Relaxed point defects in AgSbBr4 (P2/c)

Each is one defect in a periodic cell, named by the atoms that it adds and removes. Nearby atoms may have rearranged, and its site needn't be the most stable one. Unless it was free, the lattice is the bulk crystal's, which may come from another functional.

One Sb vacancy (Ag12Br48Sb11, net moment 1 μB), relaxed in r2SCAN+rVV10:
71
Lattice="6.4182 -8.1281 -7.1568 6.4182 8.1281 -7.1568 19.0025 0 -0.1298" pbc="T T T"
Sb 25.561 1.147 -12.642
Sb 19.077 1.153 -12.557
Br 23.955 3.008 -11.551
Br 23.871 -1.101 -11.357
Br 17.398 -1.04 -11.387
Br 17.579 2.97 -11.348
Br 11.256 -1.016 -11.183
Br 27.169 1.158 -10.412
Br 20.594 -2.991 -10.179
Br 20.834 0.985 -10.246
Br 27.05 -3.049 -10.117
Br 14.356 -2.929 -10.08
Br 14.35 0.891 -10.059
Ag 12.53 2.914 -9.439
Sb 25.451 -1.186 -9.11
Sb 12.794 -1 -9.083
Ag 25.498 3.109 -9.1
Ag 18.93 -5.154 -9.02
Sb 19.111 -1.139 -9.037
Ag 19.287 2.97 -9.021
Ag 12.727 -5.017 -8.95
Ag 25.679 -5.222 -8.6
Br 23.835 -2.999 -8.152
Br 23.866 -7.251 -7.984
Br 23.873 5.195 -7.957
Br 17.529 -2.978 -7.876
Br 11.1 0.961 -7.927
Br 23.833 1.099 -7.854
Br 11.173 5.078 -7.923
Br 17.626 5.135 -7.866
Br 17.389 -7.146 -7.794
Br 11.203 -2.895 -7.848
Br 11.051 -6.959 -7.626
Br 17.459 1.149 -7.638
Br 20.752 -1.133 -6.834
Br 20.643 -5.166 -6.696
Br 14.431 -1.032 -6.706
Br 14.348 7.032 -6.686
Br 7.97 7.112 -6.733
Br 20.822 7.08 -6.655
Br 14.212 2.982 -6.575
Br 14.269 -5.117 -6.493
Br 7.987 -1.21 -6.475
Br 20.7 2.938 -6.536
Br 7.981 2.998 -6.49
Br 8.036 -4.933 -6.209
Ag 12.714 -2.948 -5.484
Ag 6.395 -3.139 -5.377
Ag 19.104 -2.952 -5.402
Sb 6.401 1.136 -5.38
Sb 12.771 1.136 -5.44
Sb 19.037 1.134 -5.442
Ag 12.567 5.118 -5.443
Ag 19.229 5.113 -5.441
Ag 6.415 5.206 -5.377
Br 4.74 -4.917 -4.537
Br 4.813 -1.204 -4.282
Br 11.104 2.937 -4.346
Br 4.829 3.006 -4.271
Br 17.592 2.978 -4.308
Br 17.377 -1.04 -4.181
Br 11.057 -1.135 -4.054
Br 14.346 1.15 -3.247
Br 14.278 -2.98 -3.004
Br 20.608 -2.903 -3.039
Br 20.701 0.972 -2.959
Br 7.972 1.095 -3.024
Br 7.966 -2.992 -2.735
Sb 6.352 -1.18 -1.776
Sb 12.695 -1.142 -1.848
Sb 19.011 -1.006 -1.804
